Relaxed point defects in HfZr4N6 (C2/m)

Each is one defect in a periodic cell, named by the atoms that it adds and removes. Nearby atoms may have rearranged, and its site needn't be the most stable one. Unless it was free, the lattice is the bulk crystal's, which may come from another functional.

One N vacancy (Hf6N35Zr24), relaxed in r2SCAN:
65
Lattice="0 9.6243 0 8.3735 -4.8122 0.014 3.7037 0 -10.4699" pbc="T T T"
Zr 6.498 6.413 -10.453
Zr 3.714 8.011 -10.458
N 10.296 -3.124 -9.092
N 7.487 -1.665 -9.098
N 4.523 -0.003 -9.115
N 10.129 -0.007 -9.094
N 7.491 1.663 -9.098
N 10.283 3.145 -9.088
N 7.291 4.798 -9.123
N 4.703 6.455 -9.085
Zr 5.566 -1.515 -7.855
Hf 2.785 0.017 -7.851
Hf 8.334 0.032 -7.877
Zr 5.581 1.528 -7.861
Zr 8.372 3.283 -7.857
Zr 2.788 6.356 -7.856
Zr 8.369 6.364 -7.829
Zr 11.04 -1.516 -7.747
Hf 5.636 4.91 -7.746
N 9.247 -1.656 -6.581
N 6.6 0.016 -6.583
N 3.66 1.674 -6.601
N 9.224 1.672 -6.605
N 6.434 3.155 -6.598
N 3.816 4.804 -6.611
N 9.402 4.814 -6.579
N 6.454 6.467 -6.588
N 3.646 7.962 -6.602
Zr 7.428 -1.6 -5.243
Zr 1.845 1.59 -5.219
Zr 7.429 1.608 -5.241
Zr 4.645 3.191 -5.234
Zr 10.219 3.204 -5.219
Zr 4.643 6.453 -5.206
N 5.627 -1.662 -3.855
N 2.681 -0.012 -3.882
N 8.265 0.003 -3.859
N 5.634 1.66 -3.866
N 2.845 3.143 -3.861
N 8.43 3.14 -3.85
N 5.459 4.813 -3.891
N 2.838 6.471 -3.864
N 8.425 -3.155 -3.847
Zr 9.297 -1.554 -2.602
Zr 3.717 -1.542 -2.61
Hf 6.504 -0.009 -2.619
Zr 3.712 1.526 -2.62
Zr 9.29 1.533 -2.604
Zr 6.511 3.27 -2.601
Hf 3.713 4.818 -2.63
Zr 6.512 6.345 -2.619
Hf 0.929 9.612 -2.619
N 7.384 -1.674 -1.355
N 1.796 1.671 -1.36
N 7.388 1.653 -1.371
N 4.597 3.142 -1.356
N 4.59 6.47 -1.361
N 1.801 7.946 -1.363
N 4.766 -0.004 -1.338
N 1.974 4.801 -1.348
N 7.547 4.796 -1.331
Zr 8.332 -3.269 -0.036
Zr 5.585 -1.621 0.009
Zr 5.591 1.598 0.003
Zr 2.873 3.196 -0.046
